Relaxed structures: R-3c RhF3(10-14) on I4/mmm CaO2(001)

2 cells of RhF3(10-14) on 6 of CaO2(001), with [1-210] along [110]; the film is strained by −3.3% and −4.3% in the plane and +3.7% along its normal. The learned potential PET-MAD placed the film on the substrate, for up to three pairs of terminations. DFT then relaxed up to 6 Å on each side of the interface, with the rest of the substrate held and the rest of the film rigid, and the same atoms of each slab alone.

The interface (36 Ca, 108 F, 72 O and 36 Rh atoms), relaxed in r2SCAN+rVV10:
252
Lattice="3.2731 3.2731 0 -9.8194 9.8194 0 0 0 57.6" pbc="T T F"
O -0.002 3.264 6.832
O -3.276 6.537 6.832
O -0.002 6.537 6.832
O -6.549 9.81 6.832
O -3.276 9.81 6.832
O -6.549 13.084 6.832
Ca -1.639 4.902 7.655
Ca 1.634 4.902 7.655
Ca -4.912 8.175 7.655
Ca -1.639 8.176 7.655
Ca -8.185 11.449 7.655
Ca -4.912 11.449 7.655
O 0 3.267 8.341
O -3.273 6.54 8.341
O 0 6.54 8.341
O -6.546 9.813 8.341
O -3.273 9.813 8.341
O -6.546 13.086 8.341
O 1.622 1.641 10.194
O -1.651 4.914 10.194
O 1.622 4.914 10.194
O -4.924 8.188 10.194
O -1.651 8.188 10.194
O -4.924 11.461 10.194
Ca -0.01 3.274 10.956
Ca 3.264 3.274 10.956
Ca -3.283 6.547 10.956
Ca -0.01 6.547 10.956
Ca -6.556 9.82 10.956
Ca -3.283 9.82 10.956
O -1.637 1.637 11.692
O 1.637 1.637 11.692
O -4.91 4.91 11.692
O -1.637 4.91 11.692
O -8.183 8.183 11.692
O -4.91 8.183 11.692
O 0 0 13.505
O -3.273 3.273 13.505
O 0 3.273 13.505
O -6.546 6.546 13.505
O -3.273 6.546 13.505
O -6.546 9.819 13.505
Ca -1.637 1.637 14.257
Ca 1.637 1.637 14.257
Ca -4.91 4.91 14.257
Ca -1.637 4.91 14.257
Ca -8.183 8.183 14.257
Ca -4.91 8.183 14.257
O 0 0 15.009
O -3.273 3.273 15.009
O 0 3.273 15.009
O -6.546 6.546 15.009
O -3.273 6.546 15.009
O -6.546 9.819 15.009
O -1.637 1.637 16.822
O 1.637 1.637 16.822
O -4.91 4.91 16.822
O -1.637 4.91 16.822
O -8.183 8.183 16.822
O -4.91 8.183 16.822
Ca 0 0 17.574
Ca -3.273 3.273 17.574
Ca 0 3.273 17.574
Ca -6.546 6.546 17.574
Ca -3.273 6.546 17.574
Ca -6.546 9.819 17.574
O -1.637 1.637 18.325
O 1.637 1.637 18.325
O -4.91 4.91 18.325
O -1.637 4.91 18.325
O -8.183 8.183 18.325
O -4.91 8.183 18.325
O 0 0 20.139
O -3.273 3.273 20.139
O 0 3.273 20.139
O -6.546 6.546 20.139
O -3.273 6.546 20.139
O -6.546 9.819 20.139
Ca -4.931 11.462 20.593
Ca -4.887 4.892 20.719
Ca 1.668 4.863 20.706
Ca -1.606 4.865 20.774
Ca -4.849 8.144 21.032
Ca -8.156 11.369 21.412
O -0.019 3.272 21.643
O -3.156 6.414 21.631
O -6.487 6.49 21.612
O -6.481 9.681 21.632
O 0.025 6.5 21.654
O -6.549 13.029 21.656
O -4.546 7.875 23.331
O -7.706 11.049 23.659
Ca -6.779 7.098 23.779
O 0.938 2.084 23.93
O -5.348 8.89 24.035
Ca 3.042 3.277 24.258
Ca -0.868 6.784 24.638
O 0.908 5.208 24.729
O -2.753 5.306 24.658
Ca -0.48 3.356 24.998
O -5.541 5.626 25.019
O -8.245 8.487 24.962
Ca -3.968 7.223 25.51
Ca -6.338 10.055 25.622
O 1.64 4.418 25.782
O -2.573 4.492 25.904
O -3.376 9.333 25.904
O -8.437 9.599 25.891
F -1.981 6.943 26.614
F -5.662 8.26 26.733
F -7.22 11.845 26.692
F -0.673 3.428 27.077
Rh -3.721 4.355 27.633
F 0.011 5.748 27.611
F -4.379 6.221 27.645
F -4.949 10.532 27.617
Rh -1.448 1.795 27.72
Rh -6.301 6.714 27.721
Rh -8.91 9.132 27.72
F 0.385 1.172 27.786
F 1.26 3.385 28.643
F -2.135 4.905 28.632
F -3.641 8.352 28.639
F -7.223 9.745 28.618
F -1.347 7.31 29.42
F -1.197 2.524 29.559
F -6.102 7.515 29.552
F -6.308 12.173 29.589
Rh 0.441 3.186 30.433
F -0.131 5.063 30.42
Rh -1.973 5.696 30.419
F -3.845 6.27 30.407
Rh -4.458 8.12 30.442
F -5.073 9.97 30.42
Rh -6.942 10.544 30.448
F 1.023 1.324 30.469
F 2.065 3.802 31.373
F -2.612 4.076 31.362
F -2.822 8.721 31.364
F -7.529 8.91 31.373
F -0.351 2.97 32.227
F -1.785 6.462 32.228
F -5.261 7.879 32.227
F -6.694 11.372 32.228
F 0.441 5.224 33.149
F -4.469 10.133 33.149
Rh -0.975 1.351 33.156
Rh -3.429 3.805 33.156
F -4.027 5.66 33.161
Rh -5.884 6.261 33.156
Rh -8.338 8.715 33.156
F -8.937 10.57 33.161
F 1.677 3.005 34.088
F -1.801 4.423 34.085
F -3.233 7.915 34.088
F -6.711 9.333 34.085
F -0.739 2.143 34.958
F -0.942 6.833 34.956
F -5.649 7.053 34.958
F -5.851 11.743 34.956
Rh 0.89 2.76 35.886
F 0.292 4.614 35.891
Rh -1.565 5.215 35.886
F -3.423 5.815 35.879
Rh -4.02 7.669 35.886
F -4.618 9.524 35.891
Rh -6.475 10.125 35.886
F -8.333 10.724 35.879
F 2.518 3.377 36.815
F -2.187 3.596 36.818
F -2.392 8.287 36.815
F -7.097 8.506 36.818
F 0.104 2.515 37.687
F -1.33 6.007 37.688
F -4.806 7.424 37.687
F -6.24 10.917 37.688
Rh -0.52 0.896 38.616
Rh -2.974 3.35 38.616
F 0.896 4.769 38.609
F -3.572 5.205 38.621
Rh -5.429 5.806 38.616
Rh -7.884 8.26 38.616
F -4.014 9.679 38.609
F -8.482 10.115 38.621
F 2.132 2.55 39.548
F -1.346 3.968 39.545
F -2.778 7.46 39.548
F -6.256 8.878 39.545
F -0.284 1.688 40.417
F -0.487 6.379 40.416
F -5.194 6.598 40.417
F -5.396 11.288 40.416
Rh 1.345 2.305 41.346
Rh -1.111 4.76 41.346
F -2.968 5.36 41.339
Rh -3.565 7.214 41.346
Rh -6.02 9.67 41.346
F -7.878 10.27 41.339
F 0.747 4.159 41.351
F -4.163 9.069 41.351
F -1.732 3.141 42.278
F -1.937 7.832 42.275
F -6.642 8.051 42.278
F -6.847 12.742 42.275
F 0.559 2.06 43.146
F -0.875 5.552 43.148
F -4.351 6.969 43.146
F -5.785 10.462 43.148
Rh -0.065 0.441 44.076
Rh -2.519 2.896 44.076
F 1.351 4.314 44.069
F -3.117 4.75 44.081
Rh -4.974 5.351 44.076
Rh -7.429 7.805 44.076
F -3.559 9.224 44.069
F -8.027 9.66 44.081
F -0.891 3.513 45.005
F -2.323 7.005 45.008
F -5.801 8.423 45.005
F -7.233 11.915 45.008
F 0.173 1.251 45.863
F -0.056 5.93 45.864
F -4.736 6.161 45.863
F -4.966 10.84 45.864
Rh 1.784 1.876 46.817
F 1.184 3.732 46.821
Rh -0.681 4.32 46.815
F -2.538 4.92 46.82
Rh -3.125 6.786 46.817
F -3.726 8.641 46.821
Rh -5.59 9.23 46.815
F -7.448 9.83 46.82
F -1.299 2.699 47.769
F -1.508 7.407 47.771
F -6.209 7.609 47.769
F -6.417 12.317 47.771
F 0.956 1.642 48.576
F -0.45 5.146 48.574
F -3.953 6.552 48.576
F -5.36 10.056 48.574
Rh -2.064 2.449 49.563
Rh -4.53 4.894 49.568
Rh -6.973 7.359 49.563
Rh -9.439 9.804 49.568
F 1.773 3.849 49.661
F -2.657 4.327 49.655
F -3.137 8.758 49.661
F -7.567 9.237 49.655
F -0.663 2.877 50.735
F -1.69 6.754 50.722
F -5.573 7.787 50.735
F -6.6 11.664 50.722

The strained slab of R-3c RhF3(10-14) alone (108 F and 36 Rh atoms), relaxed in r2SCAN+rVV10:
144
Lattice="3.2731 3.2731 0 -9.8194 9.8194 0 0 0 38.4" pbc="T T F"
F -0.963 3.263 7.185
F -2.079 7.057 7.185
F -5.873 8.172 7.185
F -6.989 11.967 7.186
F 0.446 1.203 8.228
F -0.02 5.647 8.228
F -4.463 6.113 8.228
F -4.93 10.556 8.228
Rh -1.421 1.808 8.291
Rh -3.898 4.241 8.292
Rh -6.331 6.718 8.291
Rh -8.808 9.15 8.292
F 1.279 3.409 9.25
F -3.63 8.318 9.25
F -2.224 4.811 9.251
F -7.134 9.721 9.25
F -1.18 2.557 10.065
F -1.376 7.272 10.065
F -6.09 7.466 10.065
F -6.285 12.182 10.066
F 1.05 1.315 11.001
Rh 0.452 3.174 11.002
F -0.134 5.041 11.002
Rh -1.993 5.64 11.003
F -3.86 6.224 11
Rh -4.457 8.083 11.002
F -5.044 9.951 11.002
Rh -6.903 10.549 11.003
F 2.066 3.791 11.947
F -2.611 4.026 11.947
F -2.844 8.701 11.947
F -7.52 8.936 11.948
F -0.35 2.954 12.807
F -1.784 6.447 12.808
F -5.26 7.864 12.807
F -6.694 11.356 12.808
Rh -0.974 1.336 13.737
Rh -3.428 3.79 13.737
F 0.442 5.208 13.73
F -4.026 5.644 13.741
Rh -5.883 6.245 13.737
Rh -8.338 8.7 13.737
F -4.468 10.118 13.73
F -8.936 10.554 13.741
F 1.678 2.99 14.668
F -1.8 4.407 14.666
F -3.232 7.9 14.668
F -6.71 9.317 14.666
F -0.738 2.128 15.538
F -0.941 6.818 15.537
F -5.648 7.037 15.538
F -5.85 11.728 15.537
Rh 0.891 2.744 16.467
F 0.293 4.599 16.471
Rh -1.565 5.2 16.467
F -3.422 5.799 16.46
Rh -4.019 7.654 16.467
F -4.617 9.509 16.471
Rh -6.474 10.109 16.467
F -8.332 10.709 16.46
F 2.519 3.362 17.396
F -2.186 3.581 17.398
F -2.391 8.271 17.396
F -7.096 8.49 17.398
F 0.105 2.499 18.267
F -1.329 5.992 18.268
F -4.805 7.409 18.267
F -6.239 10.901 18.268
Rh -0.519 0.881 19.197
Rh -2.973 3.335 19.197
F 0.897 4.754 19.19
F -3.571 5.19 19.201
Rh -5.428 5.791 19.197
Rh -7.883 8.245 19.197
F -4.013 9.663 19.19
F -8.481 10.099 19.201
F 2.133 2.535 20.128
F -1.345 3.953 20.126
F -2.777 7.445 20.128
F -6.255 8.862 20.126
F -0.283 1.673 20.998
F -0.486 6.363 20.997
F -5.193 6.582 20.998
F -5.396 11.273 20.997
Rh 1.346 2.289 21.927
F 0.748 4.144 21.931
Rh -1.11 4.745 21.927
F -2.967 5.344 21.92
Rh -3.564 7.199 21.927
F -4.162 9.054 21.931
Rh -6.019 9.655 21.927
F -7.877 10.254 21.92
F -1.731 3.126 22.858
F -1.936 7.817 22.856
F -6.641 8.035 22.858
F -6.846 12.726 22.856
F 0.56 2.044 23.727
F -0.874 5.537 23.728
F -4.35 6.954 23.727
F -5.784 10.447 23.728
F 1.351 4.299 24.65
F -3.558 9.208 24.65
Rh -0.064 0.426 24.657
Rh -2.518 2.88 24.657
F -3.116 4.735 24.661
Rh -4.974 5.336 24.657
Rh -7.428 7.79 24.657
F -8.026 9.645 24.661
F -0.89 3.498 25.586
F -2.322 6.99 25.588
F -5.8 8.407 25.586
F -7.232 11.899 25.588
F 0.174 1.236 26.444
F -0.055 5.915 26.445
F -4.735 6.146 26.444
F -4.965 10.825 26.445
Rh 1.785 1.861 27.397
F 1.185 3.716 27.402
Rh -0.68 4.305 27.395
F -2.537 4.904 27.401
Rh -3.124 6.77 27.397
F -3.725 8.626 27.402
Rh -5.59 9.214 27.395
F -7.447 9.814 27.401
F -1.298 2.683 28.349
F -6.208 7.593 28.349
F -1.507 7.392 28.351
F -6.416 12.302 28.351
F 0.957 1.627 29.156
F -0.449 5.13 29.155
F -3.953 6.536 29.156
F -5.359 10.04 29.155
Rh -2.063 2.433 30.144
Rh -4.529 4.879 30.148
Rh -6.972 7.343 30.144
Rh -9.438 9.788 30.148
F 1.774 3.833 30.242
F -2.656 4.312 30.235
F -3.136 8.743 30.242
F -7.566 9.222 30.235
F -0.663 2.862 31.316
F -1.689 6.739 31.303
F -5.572 7.771 31.316
F -6.599 11.649 31.303

The interface (36 Ca, 108 F, 72 O and 36 Rh atoms), relaxed in r2SCAN+rVV10:
252
Lattice="3.2731 3.2731 0 -9.8194 9.8194 0 0 0 60.48" pbc="T T F"
O -0.002 3.264 7.729
O -3.276 6.537 7.729
O -0.002 6.537 7.729
O -6.549 9.81 7.729
O -3.276 9.81 7.729
O -6.549 13.084 7.729
Ca -1.639 4.902 8.551
Ca 1.634 4.902 8.551
Ca -4.912 8.175 8.551
Ca -1.639 8.176 8.551
Ca -8.185 11.449 8.551
Ca -4.912 11.449 8.551
O 0 3.267 9.238
O -3.273 6.54 9.238
O 0 6.54 9.238
O -6.546 9.813 9.238
O -3.273 9.813 9.238
O -6.546 13.086 9.238
O 1.622 1.641 11.091
O -1.651 4.914 11.091
O 1.622 4.914 11.091
O -4.924 8.188 11.091
O -1.651 8.188 11.091
O -4.924 11.461 11.091
Ca -0.01 3.274 11.852
Ca 3.264 3.274 11.852
Ca -3.283 6.547 11.852
Ca -0.01 6.547 11.852
Ca -6.556 9.82 11.852
Ca -3.283 9.82 11.852
O -1.637 1.637 12.588
O 1.637 1.637 12.588
O -4.91 4.91 12.588
O -1.637 4.91 12.588
O -8.183 8.183 12.588
O -4.91 8.183 12.588
O 0 0 14.402
O -3.273 3.273 14.402
O 0 3.273 14.402
O -6.546 6.546 14.402
O -3.273 6.546 14.402
O -6.546 9.819 14.402
Ca -1.637 1.637 15.153
Ca 1.637 1.637 15.153
Ca -4.91 4.91 15.153
Ca -1.637 4.91 15.153
Ca -8.183 8.183 15.153
Ca -4.91 8.183 15.153
O 0 0 15.905
O -3.273 3.273 15.905
O 0 3.273 15.905
O -6.546 6.546 15.905
O -3.273 6.546 15.905
O -6.546 9.819 15.905
O -1.637 1.637 17.718
O 1.637 1.637 17.718
O -4.91 4.91 17.718
O -1.637 4.91 17.718
O -8.183 8.183 17.718
O -4.91 8.183 17.718
Ca 0 0 18.47
Ca -3.273 3.273 18.47
Ca 0 3.273 18.47
Ca -6.546 6.546 18.47
Ca -3.273 6.546 18.47
Ca -6.546 9.819 18.47
O -1.637 1.637 19.222
O 1.637 1.637 19.222
O -4.91 4.91 19.222
O -1.637 4.91 19.222
O -8.183 8.183 19.222
O -4.91 8.183 19.222
O 0 0 21.035
O -3.273 3.273 21.035
O 0 3.273 21.035
O -6.546 6.546 21.035
O -3.273 6.546 21.035
O -6.546 9.819 21.035
Ca -8.15 8.163 21.595
Ca -4.895 8.173 21.639
Ca -1.602 1.622 21.83
Ca -1.638 4.917 21.789
Ca -4.926 4.933 21.934
Ca -8.129 11.444 21.883
O -3.276 3.287 22.516
O 0.012 3.29 22.527
O -6.561 6.579 22.545
O -3.322 6.604 22.536
O -9.659 9.725 22.517
O -6.455 9.76 22.535
O 1.574 1.781 24.187
O -1.896 5.18 24.289
O 1.606 4.934 24.351
O -4.968 5.175 24.657
Ca 0.002 6.528 24.811
Ca -9.632 9.811 24.956
Ca 0.157 3.168 25.349
O -7.874 11.366 25.579
O -1.502 4.719 25.659
O -1.411 1.449 25.8
Ca -3.148 6.336 25.817
Ca -3.175 9.71 25.881
O -1.503 7.914 26.052
O -5.046 8.255 26.065
O -7.95 8.43 26.106
Ca -6.361 10.123 26.831
O -8.873 8.977 27.134
O -4.756 7.332 27.196
F 0.062 2.962 27.545
F -2.514 6.158 27.993
F -4.039 9.856 27.964
F -7.756 11.172 28.186
F -5.095 5.313 28.922
Rh -5.72 7.172 28.948
F -6.44 9.004 28.899
F -0.372 0.412 28.996
Rh -8.354 9.551 29.002
Rh -0.848 2.31 29.106
Rh -3.228 4.742 29.084
F -1.357 4.186 29.218
F -4.096 7.77 29.936
F -5.628 11.145 29.944
F 0.769 2.786 30.048
F -0.62 6.394 30.03
F -6.551 6.888 30.78
F -1.723 1.957 30.868
F -3.076 5.538 30.872
F -8.024 10.305 30.86
F -5.77 9.11 31.74
F 2.829 3.003 31.775
Rh 0.979 3.609 31.809
F -0.872 4.233 31.836
Rh -1.445 6.107 31.792
F -2.028 7.97 31.763
Rh -3.898 8.557 31.75
Rh -6.393 10.956 31.761
F 0.384 1.975 32.721
F -3.095 3.416 32.723
F -4.512 6.934 32.715
F -8.035 8.311 32.71
F 1.22 4.427 33.575
F -2.256 5.844 33.574
F -3.69 9.336 33.575
F -7.165 10.754 33.574
Rh -0.424 1.77 34.504
F -1.022 3.625 34.509
Rh -2.879 4.226 34.504
F -4.737 4.825 34.497
Rh -5.334 6.68 34.504
F -5.932 8.534 34.509
Rh -7.789 9.135 34.504
F -9.647 9.735 34.497
F 1.204 2.388 35.433
F -0.228 5.88 35.435
F -3.706 7.297 35.433
F -5.138 10.789 35.435
F -1.21 1.525 36.304
F -2.644 5.018 36.306
F -6.12 6.435 36.304
F -7.554 9.927 36.306
Rh 1.439 3.18 37.234
F -0.418 3.78 37.227
Rh -1.015 5.634 37.234
F -1.613 7.489 37.239
Rh -3.47 8.09 37.234
F -5.328 8.689 37.227
Rh -5.925 10.544 37.234
F -6.523 12.398 37.239
F 0.818 1.561 38.165
F -2.66 2.979 38.163
F -4.092 6.471 38.165
F -7.57 7.888 38.163
F 1.675 3.972 39.035
F -1.801 5.389 39.034
F -3.235 8.882 39.035
F -6.71 10.299 39.034
Rh 0.031 1.315 39.964
F -0.567 3.17 39.968
Rh -2.425 3.771 39.964
F -4.282 4.37 39.957
Rh -4.879 6.225 39.964
F -5.477 8.08 39.968
Rh -7.334 8.681 39.964
F -9.192 9.28 39.957
F 1.659 1.933 40.893
F 0.227 5.425 40.895
F -3.251 6.843 40.893
F -4.683 10.335 40.895
F -0.755 1.07 41.764
F -2.189 4.563 41.765
F -5.665 5.98 41.764
F -7.099 9.473 41.765
Rh 1.894 2.725 42.694
F 0.037 3.325 42.687
Rh -0.56 5.179 42.694
F -1.158 7.034 42.699
Rh -3.015 7.635 42.694
F -4.873 8.234 42.687
Rh -5.47 10.089 42.694
F -6.068 11.944 42.699
F -2.205 2.524 43.623
F -3.637 6.016 43.625
F -7.115 7.433 43.623
F -8.547 10.925 43.625
F 2.13 3.517 44.495
F -1.346 4.934 44.494
F -2.78 8.427 44.495
F -6.255 9.844 44.494
Rh 0.486 0.86 45.424
F -0.112 2.715 45.428
Rh -1.97 3.316 45.424
F -3.827 3.916 45.417
Rh -4.424 5.77 45.424
F -5.022 7.625 45.428
Rh -6.879 8.226 45.424
F -8.737 8.825 45.417
F 0.682 4.97 46.355
F -2.796 6.388 46.353
F -4.228 9.88 46.355
F -7.706 11.297 46.353
F -0.314 0.616 47.213
F -1.745 4.121 47.213
F -5.223 5.525 47.213
F -6.654 9.031 47.213
F 0.485 2.865 48.145
F -4.424 7.775 48.145
Rh -0.111 4.723 48.153
F -0.705 6.585 48.184
Rh -2.565 7.187 48.161
Rh -5.021 9.632 48.153
F -5.615 11.495 48.184
Rh -7.475 12.097 48.161
F -1.777 2.072 49.083
F -3.161 5.558 49.112
F -6.687 6.981 49.083
F -8.071 10.468 49.112
F 2.596 3.097 49.928
F -2.314 8.006 49.928
F -0.884 4.481 49.974
F -5.794 9.391 49.974
F 0.367 2.326 50.94
Rh -1.522 2.891 50.93
Rh -3.93 5.365 50.908
F -4.543 7.236 50.94
Rh -6.432 7.8 50.93
Rh -8.839 10.275 50.908
F -3.384 3.486 51.03
F -8.293 8.396 51.03
F -2.562 5.938 52.039
F -7.472 10.848 52.039
F -1.203 3.436 52.676
F -6.112 8.346 52.676

The strained slab of R-3c RhF3(10-14) alone (108 F and 36 Rh atoms), relaxed in r2SCAN+rVV10:
144
Lattice="3.2731 3.2731 0 -9.8194 9.8194 0 0 0 40.32" pbc="T T F"
F -0.305 2.497 7.466
F -2.798 6.167 8.154
F -3.933 9.952 8.162
F -7.579 11.04 8.195
F -0.208 0.366 9.191
Rh -0.817 2.225 9.233
F -1.39 4.115 9.204
F -5.139 5.259 9.189
F -6.294 8.994 9.231
Rh -3.262 4.721 9.263
Rh -5.747 7.123 9.266
Rh -8.154 9.605 9.255
F 0.771 2.851 10.159
F -0.56 6.309 10.216
F -4.069 7.685 10.223
F -5.497 11.214 10.218
F -6.504 6.88 11.036
F -7.955 10.379 11.022
F -1.59 1.958 11.095
F -3.029 5.433 11.051
F 2.899 3.008 11.963
Rh 1.038 3.609 11.984
F -0.819 4.203 11.996
Rh -1.398 6.061 11.975
F -1.985 7.928 11.967
Rh -3.846 8.52 11.973
F -5.713 9.109 11.972
Rh -6.318 10.968 11.97
F 0.439 1.972 12.918
F -3.06 3.399 12.92
F -4.463 6.905 12.918
F -7.974 8.308 12.914
F 1.273 4.411 13.778
F -2.203 5.828 13.777
F -3.637 9.32 13.778
F -7.113 10.738 13.777
Rh -0.371 1.754 14.707
F -0.97 3.609 14.711
Rh -2.827 4.21 14.707
F -4.685 4.809 14.7
Rh -5.281 6.664 14.707
F -5.879 8.518 14.711
Rh -7.736 9.119 14.707
F -9.594 9.719 14.7
F 1.256 2.372 15.636
F -0.175 5.864 15.638
F -3.653 7.281 15.636
F -5.085 10.773 15.638
F -1.157 1.509 16.507
F -2.591 5.002 16.508
F -6.067 6.419 16.507
F -7.501 9.911 16.508
Rh 1.492 3.164 17.437
F -0.366 3.764 17.43
Rh -0.962 5.618 17.437
F -1.56 7.473 17.441
Rh -3.418 8.074 17.437
F -5.275 8.673 17.43
Rh -5.872 10.528 17.437
F -6.47 12.382 17.441
F 0.871 1.545 18.368
F -2.608 2.963 18.366
F -4.039 6.455 18.368
F -7.517 7.872 18.366
F 1.728 3.956 19.238
F -1.748 5.373 19.237
F -3.182 8.866 19.238
F -6.658 10.283 19.237
Rh 0.084 1.299 20.167
F -0.515 3.154 20.171
Rh -2.372 3.755 20.167
F -4.23 4.354 20.16
Rh -4.826 6.209 20.167
F -5.424 8.064 20.171
Rh -7.282 8.665 20.167
F -9.139 9.264 20.16
F 1.711 1.917 21.096
F 0.28 5.409 21.098
F -3.198 6.827 21.096
F -4.63 10.319 21.098
F -0.702 1.054 21.967
F -2.136 4.547 21.968
F -5.612 5.964 21.967
F -7.046 9.457 21.968
Rh 1.947 2.709 22.897
F 0.089 3.309 22.89
Rh -0.507 5.163 22.897
F -1.105 7.018 22.901
Rh -2.963 7.619 22.897
F -4.821 8.218 22.89
Rh -5.417 10.073 22.897
F -6.015 11.928 22.901
F -2.153 2.508 23.826
F -3.584 6 23.828
F -7.062 7.417 23.826
F -8.494 10.909 23.828
F 2.183 3.501 24.698
F -1.293 4.918 24.697
F -2.727 8.411 24.698
F -6.203 9.828 24.697
Rh 0.538 0.844 25.627
F -0.06 2.699 25.631
Rh -1.917 3.3 25.627
F -3.775 3.9 25.619
Rh -4.371 5.754 25.627
F -4.969 7.609 25.631
Rh -6.827 8.21 25.627
F -8.684 8.809 25.619
F 0.735 4.954 26.558
F -2.744 6.372 26.556
F -4.175 9.864 26.558
F -7.653 11.281 26.556
F -0.261 0.6 27.415
F -1.692 4.105 27.416
F -5.171 5.509 27.415
F -6.602 9.015 27.416
F 0.538 2.849 28.348
F -4.372 7.759 28.348
Rh -0.058 4.707 28.355
F -0.653 6.569 28.387
Rh -2.512 7.171 28.364
Rh -4.968 9.616 28.355
F -5.562 11.479 28.387
Rh -7.422 12.081 28.364
F -1.724 2.056 29.285
F -3.108 5.542 29.315
F -6.634 6.965 29.285
F -8.018 10.452 29.315
F 2.648 3.081 30.131
F -2.261 7.99 30.131
F -0.831 4.465 30.176
F -5.741 9.375 30.176
F 0.42 2.31 31.143
Rh -1.469 2.875 31.133
Rh -3.877 5.349 31.111
F -4.49 7.22 31.143
Rh -6.379 7.784 31.133
Rh -8.787 10.259 31.111
F -3.331 3.47 31.233
F -8.241 8.38 31.233
F -2.51 5.922 32.242
F -7.419 10.832 32.242
F -1.15 3.42 32.879
F -6.06 8.33 32.879
